Relaxed crystal structures

Cu3MgFe2O8 (C2/m), relaxed in r2SCAN+U:
{"group": "C2/m", "cell": {"a": 19.255, "b": 2.855, "c": 5.269, "beta": 95.45}, "sites": [["Mg", "2a", 0, 0, 0], ["Cu", "2d", 0, 0.5, 0.5], ["Cu", "4i", 0.2327, 0, 0.759], ["Fe", "4i", 0.1271, 0, 0.3449], ["O", "4i", 0.5681, 0, 0.1671], ["O", "4i", 0.6785, 0, 0.5611], ["O", "4i", 0.7977, 0, 0.8736], ["O", "4i", 0.0531, 0, 0.6418]]}
